Relaxed point defects in CuZn14Al6Ga3V7TaN32 (P1)

Each is one defect in a periodic cell, named by the atoms that it adds and removes. Nearby atoms may have rearranged, and its site needn't be the most stable one. Unless it was free, the lattice is the bulk crystal's, which may come from another functional.

Li in place of one Zn atom (Al12Cu2Ga6LiN64Ta2V14Zn27, charge +1), loosely relaxed in r2SCAN:
128
Lattice="-8.4113 -0.0205 5.1652 8.4422 -0.0129 5.1657 -2.5523 16.656 0.0002" pbc="T T T"
N -1.812 3.91 1.843
N -3.112 12.156 1.806
N -1.405 7.14 1.874
N -2.662 15.414 1.939
N -2.391 0.774 2.027
N -3.565 9.145 2.041
N -0.676 10.386 2.032
N 0.014 13.318 2.027
N -5.521 14.5 2.042
N 0.586 1.941 2.073
N 1.289 5.075 2.054
N -4.251 6.214 2.051
Zn 1.237 0.131 2.565
Al -4.173 1.105 2.554
Ga -1.217 2.231 2.58
Ta 1.83 3.284 2.596
Zn -3.595 4.382 2.61
Zn -0.646 5.4 2.593
Al 2.391 6.484 2.581
V -3.038 7.481 2.584
Zn -0.065 8.517 2.58
Zn -5.499 9.524 2.576
Al -2.468 10.571 2.573
V 0.532 11.636 2.573
Zn -4.917 12.628 2.586
Zn -1.922 13.62 2.568
Al 1.112 14.725 2.573
V -4.322 15.748 2.577
N -2.914 7.47 4.389
N 5.513 7.48 4.388
N -7.774 11.613 4.378
N 0.652 11.621 4.379
N 4.164 15.748 4.389
N -4.257 15.76 4.376
N -4.306 1.08 4.456
N 4.115 1.09 4.461
N -1.247 2.358 4.547
N -6.499 3.314 4.53
N 1.908 3.291 4.547
N -6.071 6.578 4.475
N 2.353 6.582 4.468
N -2.514 10.693 4.46
N -7.354 14.829 4.465
N 1.051 14.852 4.467
N 1.334 0.038 4.636
N -3.527 4.252 4.638
N 4.873 4.285 4.634
N -0.756 5.347 4.63
N -8.42 8.381 4.618
N 0.005 8.384 4.619
N -5.619 9.506 4.613
N 2.806 9.509 4.613
N -4.851 12.521 4.62
N 3.57 12.524 4.619
N -2.034 13.597 4.598
N -9.61 16.625 4.628
Cu 6.084 0.824 5.131
V -7.931 16.399 5.144
V 0.5 16.416 5.149
Cu -2.362 0.819 5.164
Li -7.821 1.86 5.185
Zn 0.607 1.864 5.206
Ga -4.753 2.864 5.173
Ga 3.686 2.885 5.179
V -1.807 3.965 5.193
V 6.601 3.985 5.199
Zn -7.255 5.063 5.188
Zn 1.178 5.084 5.187
Zn -4.22 6.095 5.169
Zn 4.201 6.12 5.174
Al -1.246 7.088 5.158
Al 7.181 7.095 5.156
V -6.688 8.133 5.164
V 1.737 8.137 5.164
Zn -3.692 9.173 5.163
Zn 4.734 9.179 5.165
Zn -9.078 10.23 5.154
Zn -0.651 10.234 5.153
Al -6.109 11.23 5.151
Al 2.315 11.233 5.153
V -3.123 12.242 5.161
V 5.3 12.241 5.162
Zn -8.54 13.307 5.156
Zn -0.117 13.307 5.164
Zn -5.512 14.358 5.172
Zn 2.908 14.353 5.175
Ga -2.525 15.37 5.163
Ga 5.908 15.369 5.169
N -1.786 3.894 6.996
N -1.388 7.125 7.041
N -6.662 8.037 6.973
N 1.765 8.039 6.972
N -6.248 11.261 7.035
N 2.179 11.265 7.036
N -3.097 12.141 6.969
N -7.833 16.374 7.016
N 0.597 16.381 7.009
N -4.769 2.765 7.13
N 3.654 2.767 7.13
N -2.652 15.403 7.104
N -2.384 0.761 7.212
N 0.583 1.907 7.24
N 1.31 5.058 7.215
N -4.234 6.197 7.211
N -3.55 9.129 7.205
N -0.661 10.37 7.196
N 0.028 13.303 7.194
N -5.505 14.484 7.211
Al -4.17 1.088 7.718
V -3.022 7.465 7.747
Zn -0.05 8.502 7.746
Zn -5.483 9.507 7.741
Al -2.452 10.555 7.737
V 0.548 11.619 7.738
Zn -1.909 13.605 7.735
Al 1.131 14.705 7.744
Zn 1.252 0.097 7.781
Ga -1.221 2.222 7.782
Ta 1.855 3.277 7.79
Zn -3.577 4.365 7.765
Zn -0.626 5.388 7.761
Al 2.406 6.469 7.755
Zn -4.902 12.609 7.751
V -4.31 15.73 7.751
N -2.499 10.673 9.624
N -1.325 2.372 9.713
N -0.742 5.335 9.792
N -2.023 13.569 9.763

Li in place of one Zn atom (Al12Cu2Ga6LiN64Ta2V14Zn27, atomic moments summing to 0.8 μB), loosely relaxed in r2SCAN:
128
Lattice="-8.4113 -0.0205 5.1652 8.4422 -0.0129 5.1657 -2.5523 16.656 0.0002" pbc="T T T"
N -3.215 12.025 1.683
N -1.766 3.872 1.851
N -1.391 7.129 1.856
N 0.558 16.385 1.887
N -4.237 6.196 2.035
N -3.564 9.113 1.998
N -0.679 10.381 1.968
N 0.155 13.262 1.96
Li -1.807 13.379 1.978
N -2.328 0.697 2.136
N 0.606 1.822 2.122
N 1.31 5.039 2.053
N -5.512 14.466 2.097
Zn -0.06 8.527 2.54
Zn -5.499 9.528 2.526
Al -2.466 10.55 2.509
V 0.56 11.628 2.523
Zn -4.915 12.612 2.537
Al -4.106 1.073 2.597
Ga -1.225 2.175 2.635
Ta 1.829 3.253 2.63
Zn -3.558 4.363 2.603
Zn -0.636 5.388 2.596
Al 2.4 6.47 2.566
V -3.027 7.467 2.561
Al 1.127 14.713 2.585
Zn -1.35 16.595 2.722
V -4.262 15.644 2.756
N -2.494 14.838 2.947
N -2.216 13.907 4.244
N -7.77 11.607 4.316
N 0.621 11.661 4.344
N -2.905 7.491 4.37
N 5.518 7.484 4.359
N -2.521 10.781 4.382
N 4.13 15.751 4.438
N -4.361 1.094 4.485
N 4.093 1.105 4.489
N -6.062 6.574 4.453
N 2.364 6.583 4.451
N -7.395 14.855 4.458
N 1.033 14.871 4.467
N -4.355 15.82 4.526
N -1.24 2.395 4.569
N -6.522 3.285 4.574
N 1.931 3.311 4.56
N -3.539 4.263 4.635
N 4.899 4.262 4.638
N -0.744 5.361 4.629
N -8.413 8.379 4.586
N 0.007 8.393 4.589
N -5.612 9.503 4.567
N 2.795 9.517 4.582
N -4.876 12.528 4.585
N 3.539 12.534 4.557
N -7.119 0.043 4.705
N 1.339 0.116 4.777
V -3.135 12.376 5.007
Zn -0.205 13.383 5.032
Al -1.241 7.095 5.14
Al 7.186 7.091 5.135
V -6.681 8.132 5.133
V 1.739 8.14 5.136
Zn -3.674 9.221 5.106
Zn 4.739 9.195 5.113
Zn -9.097 10.238 5.091
Zn -0.663 10.258 5.085
Al -6.116 11.218 5.119
Al 2.287 11.252 5.102
V 5.25 12.207 5.103
Zn -8.495 13.298 5.121
Ga 5.858 15.389 5.145
Zn 0.59 1.925 5.238
Ga -4.732 2.874 5.201
Ga 3.71 2.875 5.209
V -1.808 3.971 5.202
V 6.63 3.96 5.205
Zn -7.251 5.084 5.187
Zn 1.18 5.095 5.188
Zn -4.206 6.11 5.156
Zn 4.22 6.103 5.155
Zn -5.55 14.382 5.211
Zn 2.894 14.367 5.216
V -7.928 16.414 5.184
V 0.512 16.443 5.198
Cu 6.025 0.831 5.298
Cu -2.447 0.913 5.288
Zn -7.847 1.852 5.253
Ga -2.608 15.539 5.291
N -3.054 12.229 6.836
N -6.657 8.017 6.941
N 1.767 8.029 6.946
N -1.779 3.887 7.014
N -1.38 7.127 7.026
N -6.202 11.229 6.997
N 2.157 11.258 6.985
N -3.536 9.147 7.145
N -0.667 10.378 7.126
N 0.001 13.321 7.125
N 0.62 16.388 7.059
N 3.679 2.748 7.162
N -4.783 2.767 7.157
N 1.331 5.041 7.22
N -4.223 6.202 7.198
N -5.498 14.494 7.234
N -2.629 15.43 7.204
N -2.404 0.769 7.294
N 0.594 1.933 7.267
Al -2.462 10.608 7.629
Al 2.421 6.464 7.733
V -3.014 7.482 7.717
Zn -0.05 8.523 7.712
Zn -5.468 9.492 7.704
V 0.533 11.633 7.674
Zn -4.886 12.624 7.687
Al 1.14 14.7 7.735
Zn 1.29 0.117 7.812
Al -4.176 1.08 7.765
Ga -1.237 2.211 7.812
Ta 1.88 3.267 7.803
Zn -3.566 4.368 7.777
Zn -0.621 5.38 7.76
Zn -1.902 13.637 7.783
V -4.326 15.756 7.819
N -2.503 10.677 9.516
N -1.225 2.358 9.742
N -0.729 5.336 9.79
N -2.005 13.584 9.868

Li in place of one Zn atom (Al24Cu4Ga12LiN128Ta4V28Zn55, charge -1), loosely relaxed in r2SCAN:
256
Lattice="-8.3958 -0.0372 10.3306 8.4577 -0.0296 10.3311 -2.5523 16.656 0.0002" pbc="T T T"
N -1.808 3.901 1.829
N -3.105 12.157 1.813
N -1.402 7.144 1.871
N -2.654 15.413 1.948
N -0.672 10.383 2.038
N 0.58 1.95 2.068
Zn 1.229 0.134 2.568
Ga -1.236 2.221 2.573
Zn -0.648 5.381 2.58
V -3.033 7.484 2.58
Zn -0.061 8.512 2.578
Al -2.463 10.577 2.577
Zn -1.921 13.642 2.578
V -4.328 15.761 2.598
N -2.912 7.474 4.386
N 0.662 11.619 4.383
N -4.237 15.753 4.375
N -1.26 2.379 4.528
N 1.905 3.297 4.532
N 2.363 6.584 4.463
N -2.504 10.687 4.463
N 1.054 14.845 4.463
N 1.326 0.041 4.633
N -3.555 4.255 4.615
N -0.755 5.355 4.617
N 0.01 8.382 4.62
N -4.845 12.53 4.629
N -2.027 13.59 4.612
V 0.501 16.421 5.14
Cu -2.404 0.822 5.215
Zn 0.58 1.862 5.163
Ga 3.682 2.871 5.16
V -1.816 3.951 5.17
Zn 1.168 5.077 5.165
Zn -4.213 6.088 5.166
Al -1.244 7.08 5.151
V 1.745 8.136 5.16
Zn -3.682 9.181 5.164
Zn -0.642 10.237 5.157
Al 2.326 11.246 5.158
V -3.116 12.245 5.167
Zn -0.104 13.318 5.165
Zn -5.501 14.4 5.179
Ga -2.532 15.381 5.171
N -1.783 3.88 6.984
N -1.382 7.122 7.038
N -6.653 8.035 6.968
N 1.773 8.038 6.968
N -6.237 11.262 7.042
N 2.189 11.266 7.043
N -3.088 12.139 6.975
N -7.835 16.379 7.007
N 0.59 16.387 7.008
N -4.785 2.765 7.126
N 3.64 2.77 7.119
N -2.633 15.395 7.106
N -2.398 0.753 7.233
N 0.584 1.921 7.202
N 1.32 5.054 7.202
N -4.229 6.198 7.211
N 4.199 6.204 7.202
N -3.544 9.132 7.207
N -0.655 10.367 7.202
N 0.036 13.299 7.201
N -5.514 14.477 7.211
N 2.913 14.483 7.214
Al -4.164 1.087 7.728
Al 4.267 1.091 7.72
Al -6.017 6.458 7.746
Al 2.416 6.463 7.739
V -3.017 7.463 7.744
Zn -0.045 8.498 7.743
Zn -5.476 9.512 7.745
Zn 2.95 9.515 7.743
Al -2.447 10.559 7.742
V -7.872 11.616 7.742
V 0.555 11.622 7.742
Zn -1.906 13.623 7.745
Al -7.293 14.709 7.745
Al 1.135 14.718 7.735
Zn 1.247 0.094 7.756
Ga -1.241 2.196 7.76
Ta -6.58 3.272 7.787
Ta 1.842 3.271 7.763
Zn -3.571 4.347 7.758
Zn 4.86 4.356 7.756
Zn -0.63 5.367 7.751
Zn -4.895 12.636 7.759
Zn 3.533 12.641 7.759
V -4.31 15.741 7.761
N -2.895 7.455 9.549
N 5.53 7.465 9.546
N -7.75 11.596 9.546
N 0.677 11.603 9.547
N -4.214 15.735 9.535
N 4.21 15.745 9.542
N -4.326 1.074 9.61
N 4.088 1.081 9.611
N -6.048 6.569 9.633
N 2.374 6.569 9.627
N -2.488 10.669 9.627
N 5.937 10.673 9.627
N -7.337 14.807 9.627
N 1.07 14.833 9.624
N -1.232 2.359 9.692
N 7.122 2.392 9.703
N -6.488 3.299 9.686
N 1.913 3.272 9.69
N 1.338 0.028 9.797
N -3.522 4.234 9.784
N 4.87 4.26 9.776
N -0.733 5.341 9.781
N -8.401 8.364 9.786
N 0.025 8.368 9.785
N -5.598 9.496 9.782
N 2.826 9.499 9.783
N -4.825 12.509 9.796
N 3.595 12.517 9.796
N -2.009 13.573 9.778
N -9.597 16.618 9.795
Li -7.838 1.842 10.339
Zn 0.589 1.837 10.349
Ga -4.738 2.838 10.33
Ga 3.705 2.859 10.328
V -1.793 3.934 10.339
V 6.621 3.945 10.339
Zn -7.25 5.041 10.337
Zn 1.187 5.063 10.337
Zn -4.198 6.065 10.326
Zn 4.229 6.08 10.33
Al -1.228 7.065 10.315
Al 7.2 7.065 10.313
V -6.666 8.117 10.328
V 1.759 8.121 10.326
Zn -3.667 9.162 10.328
Zn 4.76 9.168 10.33
Zn -9.055 10.216 10.323
Zn -0.628 10.221 10.323
Al -6.085 11.224 10.323
Al 2.342 11.229 10.323
V -3.099 12.227 10.333
V 5.325 12.23 10.335
Zn -8.512 13.304 10.326
Zn -0.086 13.303 10.331
Zn -5.485 14.384 10.344
Zn 2.946 14.389 10.343
Ga -2.515 15.361 10.342
Ga 5.918 15.375 10.345
V -7.91 16.391 10.308
V 0.518 16.406 10.308
Cu -2.384 0.802 10.382
Cu 6.044 0.825 10.386
N -6.637 8.02 12.136
N 1.786 8.022 12.133
N -3.073 12.123 12.142
N -1.761 3.861 12.152
N -1.366 7.105 12.202
N -6.222 11.245 12.207
N 2.203 11.248 12.208
N -7.824 16.359 12.181
N 0.606 16.371 12.174
N -4.76 2.747 12.285
N 3.653 2.754 12.285
N -2.616 15.38 12.276
N -2.38 0.734 12.402
N 6.045 0.741 12.404
N 0.601 1.902 12.374
N -7.1 5.039 12.37
N 1.337 5.038 12.369
N -4.213 6.18 12.372
N 4.212 6.192 12.375
N -3.528 9.115 12.371
N 4.896 9.123 12.372
N -0.64 10.349 12.368
N -8.376 13.276 12.366
N 0.05 13.282 12.366
N -5.496 14.46 12.382
N 2.926 14.465 12.377
Zn 1.265 0.076 12.931
Al -4.151 1.065 12.879
Al 4.282 1.076 12.888
Ga -1.225 2.177 12.931
Ta -6.569 3.244 12.922
Ta 1.858 3.254 12.937
Zn -3.555 4.328 12.912
Zn 4.874 4.343 12.919
Zn -0.614 5.352 12.918
Al -6.002 6.44 12.903
Al 2.429 6.449 12.909
V -3.002 7.446 12.908
Zn -0.031 8.481 12.91
Zn -5.461 9.494 12.908
Zn 2.965 9.498 12.91
Al -2.432 10.542 12.907
V -7.857 11.601 12.907
V 0.57 11.605 12.908
Zn -4.88 12.618 12.923
Zn 3.547 12.624 12.922
Zn -1.891 13.605 12.913
Al -7.279 14.697 12.902
Al 1.15 14.701 12.901
V -4.294 15.724 12.931
N -2.879 7.44 14.712
N 0.693 11.586 14.713
N -4.202 15.721 14.707
N -4.319 1.059 14.776
N 4.103 1.065 14.778
N 2.392 6.55 14.795
N -2.473 10.655 14.792
N 1.083 14.814 14.79
N -1.218 2.34 14.862
N 1.931 3.256 14.865
N -3.513 4.221 14.941
N -0.719 5.323 14.946
N -5.584 9.479 14.949
N 2.842 9.482 14.949
N -1.997 13.561 14.945
N 1.352 0.014 14.969
N 0.041 8.349 14.951
N -4.814 12.496 14.962
Zn 0.603 1.821 15.541
Ga 3.715 2.834 15.51
V -1.78 3.919 15.503
Zn 1.201 5.047 15.512
Zn -4.18 6.053 15.49
Al -1.212 7.047 15.482
V 1.776 8.104 15.494
Zn -3.651 9.147 15.494
Zn -0.612 10.204 15.49
Al 2.358 11.213 15.489
V -3.085 12.213 15.499
Zn -0.073 13.285 15.498
Zn -5.469 14.367 15.511
Ga -2.5 15.349 15.515
V 0.534 16.387 15.478
Cu -2.373 0.785 15.554
N -1.751 3.847 17.307
N -3.057 12.107 17.306
N -1.353 7.091 17.367
N -2.604 15.365 17.446
N 1.35 5.025 17.533
N -3.514 9.101 17.535
N -0.625 10.331 17.532
N 0.064 13.263 17.531
N -2.364 0.723 17.57
N 0.612 1.884 17.564
Zn 1.28 0.069 18.121
Ga -1.205 2.168 18.125
Zn -0.596 5.334 18.087
V -2.986 7.433 18.073
Zn -0.015 8.463 18.077
Al -2.416 10.526 18.073
Zn -1.875 13.592 18.082
V -4.279 15.711 18.099
N -0.705 5.312 20.104
N -1.986 13.535 20.113
